Relaxed crystal structures

Y6CrGe (P4/mmm), relaxed in r2SCAN:
{"group": "P4/mmm", "cell": {"a": 5.31, "c": 16.014}, "sites": [["Y", "2g", 0, 0, 0.2576], ["Y", "2h", 0.5, 0.5, 0.2599], ["Y", "4i", 0, 0.5, 0.1112], ["Y", "4i", 0, 0.5, 0.4029], ["Cr", "1a", 0, 0, 0], ["Cr", "1c", 0.5, 0.5, 0], ["Ge", "1b", 0, 0, 0.5], ["Ge", "1d", 0.5, 0.5, 0.5]]}

Y6CrGe (Pmc21), relaxed in r2SCAN:
{"group": "Pmc2_1", "cell": {"a": 9.689, "b": 6.418, "c": 7.541}, "sites": [["Y", "2a", 0, 0.6088, 0.03], ["Y", "4c", 0.1856, 0.095, 0.1742], ["Y", "2b", 0.5, 0.8679, 0.9662], ["Y", "4c", 0.3, 0.4142, 0.8141], ["Ge", "2a", 0, 0.1824, 0.8725], ["Cr", "2b", 0.5, 0.3101, 0.1017]]}

Y6CrGe (P-4), relaxed in r2SCAN:
{"group": "P-4", "cell": {"a": 12.211, "c": 6.198}, "sites": [["Y", "4h", 0.9212, 0.3823, 0.4651], ["Y", "4h", 0.8653, 0.0358, 0.2728], ["Y", "4h", 0.8336, 0.2822, 0.9752], ["Y", "4h", 0.5891, 0.1128, 0.0296], ["Y", "4h", 0.6451, 0.4653, 0.2091], ["Y", "4h", 0.6796, 0.215, 0.5143], ["Ge", "4h", 0.8016, 0.0471, 0.7848], ["Cr", "4h", 0.7051, 0.4538, 0.7026]]}

Y6CrGe (Amm2), relaxed in r2SCAN:
{"group": "Amm2", "cell": {"a": 9.496, "b": 3.963, "c": 12.367}, "sites": [["Y", "2a", 0, 0, 0.424], ["Y", "4c", 0.1869, 0, 0.1374], ["Y", "2b", 0.5, 0, 0.5553], ["Y", "4c", 0.3019, 0, 0.8595], ["Ge", "2a", 0, 0, 0.7462], ["Cr", "2b", 0.5, 0, 0.2461]]}

Y6CrGe (P21/m), relaxed in r2SCAN:
{"group": "P2_1/m", "cell": {"a": 7.662, "b": 9.621, "c": 6.575, "beta": 107.35}, "sites": [["Y", "2e", 0.221, 0.25, 0.8613], ["Y", "2e", 0.7166, 0.25, 0.888], ["Y", "4f", 0.0672, 0.0611, 0.2782], ["Y", "4f", 0.5647, 0.047, 0.2754], ["Ge", "2e", 0.3899, 0.25, 0.5003], ["Cr", "2e", 0.8556, 0.25, 0.5056]]}

Y6CrGe (Pmmn), relaxed in r2SCAN:
{"group": "Pmmn", "origin": 2, "cell": {"a": 3.986, "b": 9.357, "c": 12.509}, "sites": [["Y", "2b", 0.25, 0.75, 0.1945], ["Y", "2a", 0.25, 0.25, 0.324], ["Y", "4e", 0.25, 0.5551, 0.8826], ["Y", "4e", 0.25, 0.0586, 0.6052], ["Cr", "2a", 0.25, 0.25, -0.0014], ["Ge", "2b", 0.25, 0.75, 0.4992]]}

Y6CrGe (Pm), relaxed in r2SCAN:
{"group": "Pm", "cell": {"a": 6.868, "b": 4.954, "c": 7.375, "beta": 114.87}, "sites": [["Y", "1a", 0, 0, 0], ["Y", "1a", 0.1987, 0, 0.632], ["Y", "1a", 0.5629, 0, 0.164], ["Y", "1b", 0.2957, 0.5, 0.3393], ["Y", "1b", 0.6084, 0.5, 0.8474], ["Y", "1b", 0.8408, 0.5, 0.5019], ["Cr", "1a", 0.6073, 0, 0.5845], ["Ge", "1b", 0.2084, 0.5, 0.9157]]}

Y3Ge (P21/m), relaxed in r2SCAN:
{"group": "P2_1/m", "cell": {"a": 6.81, "b": 4.561, "c": 7.766, "beta": 113.83}, "sites": [["Y", "2e", 0.0644, 0.25, 0.2589], ["Y", "2e", 0.3082, 0.25, 0.9219], ["Y", "2e", 0.618, 0.25, 0.4011], ["Ge", "2e", 0.7134, 0.25, 0.8225]]}

Y6CrGe (C2/m), relaxed in r2SCAN:
{"group": "C2/m", "cell": {"a": 12.279, "b": 3.991, "c": 18.991, "beta": 90.04}, "sites": [["Y", "4i", 0.1464, 0, 0.0535], ["Y", "4i", 0.8367, 0, 0.157], ["Y", "4i", 0.5601, 0, 0.2119], ["Y", "4i", 0.2731, 0, 0.3068], ["Y", "4i", 0.5609, 0, 0.3987], ["Y", "4i", 0.8446, 0, 0.4554], ["Cr", "4i", 0.4467, 0, 0.0592], ["Ge", "4i", 0.9526, 0, 0.3058]]}

Y6CrGe (C2/m), relaxed in r2SCAN:
{"group": "C2/m", "cell": {"a": 12.42, "b": 3.971, "c": 18.928, "beta": 90.09}, "sites": [["Y", "4i", 0.1362, 0, 0.0275], ["Y", "4i", 0.4388, 0, 0.1279], ["Y", "4i", 0.1336, 0, 0.2277], ["Y", "4i", 0.8567, 0, 0.2847], ["Y", "4i", 0.5713, 0, 0.378], ["Y", "4i", 0.8586, 0, 0.4704], ["Cr", "4i", 0.7481, 0, 0.129], ["Ge", "4i", 0.2483, 0, 0.3795]]}

Y6CrGe (P21/m), relaxed in r2SCAN:
{"group": "P2_1/m", "cell": {"a": 7.497, "b": 9.6, "c": 6.485, "beta": 91.97}, "sites": [["Y", "2e", 0.0273, 0.25, 0.8882], ["Y", "2e", 0.5385, 0.25, 0.6303], ["Y", "4f", 0.1802, 0.0551, 0.3309], ["Y", "4f", 0.6859, 0.054, 0.1653], ["Cr", "2e", 0.8989, 0.25, 0.4581], ["Ge", "2e", 0.3925, 0.25, 0.059]]}

Y6CrGe (C2/m), relaxed in r2SCAN:
{"group": "C2/m", "cell": {"a": 12.437, "b": 3.956, "c": 37.733, "beta": 97.03}, "sites": [["Y", "4i", 0.0428, 0, 0.454], ["Y", "4i", 0.0419, 0, 0.3261], ["Y", "4i", 0.089, 0, 0.0456], ["Y", "4i", 0.1054, 0, 0.1399], ["Y", "4i", 0.1259, 0, 0.2317], ["Y", "4i", 0.1731, 0, 0.8212], ["Y", "4i", 0.2404, 0, 0.6927], ["Y", "4i", 0.3146, 0, 0.6017], ["Y", "4i", 0.324, 0, 0.4718], ["Y", "4i", 0.3791, 0, 0.0973], ["Y", "4i", 0.3986, 0, 0.3816], ["Y", "4i", 0.4107, 0, 0.2545], ["Cr", "4i", 0.2084, 0, 0.967], ["Cr", "4i", 0.397, 0, 0.0145], ["Ge", "4i", 0.2951, 0, 0.9022], ["Ge", "4i", 0.4985, 0, 0.8186]]}
